Crystal record: Zr2Te3SeCl4 (Cm)

This crystal was built from ZrSe2Cl2 (C2/m; itself a constructed crystal) by replacing 75% of the Se by Te in an ordered pattern.

r2SCAN+D3(BJ): meta-GGA DFT (our DFT code), gave the structure
HSE06+D3(BJ): hybrid DFT (VASP), at the r2SCAN+D3(BJ) geometry
rVV10: plane-wave DFT (our DFT code), relaxed for itself

Computing times, on virtual CPUs of a shared AMD EPYC server
Method | k-points | One run
r2SCAN+D3(BJ) (our DFT code) | 6×6×5 | 2.8 min on 1 CPU
rVV10 (our DFT code) | 6×6×5 | 1.9 min on 1 CPU
r2SCAN (VASP) | 6×6×5 | not given
HSE12 (our DFT code) | 3×3×3 | 58 s on 2 CPUs
HSE06+D3(BJ) (VASP) | 3×3×3 | not given
One run is the wall time to compute the 10-atom cell from scratch, at fixed geometry with those k-points, plus any analysis of its bands, orbitals and charges, which differs between methods.

Spin-orbit coupling is left out of the properties listed below, though the crystal holds Te.

Property | r2SCAN+D3(BJ) | HSE06+D3(BJ) | rVV10
Band gap (eV) | 0.54 | 0.95 | 0.10
Formation energy (eV/atom) | −1.427 | n/a | −1.282
Volume per atom (Å³) | 28.02 | n/a | 28.31
Harmonic-mean electron mass (m_e) | 0.332 | n/a | n/a
Harmonic-mean hole mass (m_e) | 0.74 | n/a | n/a

In r2SCAN+D3(BJ) the gap is indirect; the valence edge is mainly Te p and Zr d.

At 0 K, r2SCAN+D3(BJ) finds no imaginary vibration at the zone centre. Its r2SCAN+D3(BJ) energy of mixing from ZrSe2Cl2 and ZrTe2Cl2 in the C2/m structure is −11 meV/atom.

{"space_group": "Cm (No. 8)", "abc_angstrom": [6.611, 12.613, 7.316], "angles": [90, 113.29, 90], "sites": [["Cl", "4b", 0.2778, 0.2819, 0.2185], ["Cl", "4b", 0.2124, 0.221, 0.7764], ["Te", "2a", 0.8482, 0, 0.6467], ["Te", "2a", 0.144, 0, 0.3557], ["Se", "2a", 0.6631, 0, 0.8888], ["Te", "2a", 0.3711, 0, 0.1208], ["Zr", "4b", 0.4965, 0.3521, 0.9991]]}

Zr has 4 Cl at 2.55 to 2.72, 1 Se at 2.75 and 3 Te at 2.94 to 3.04 Å.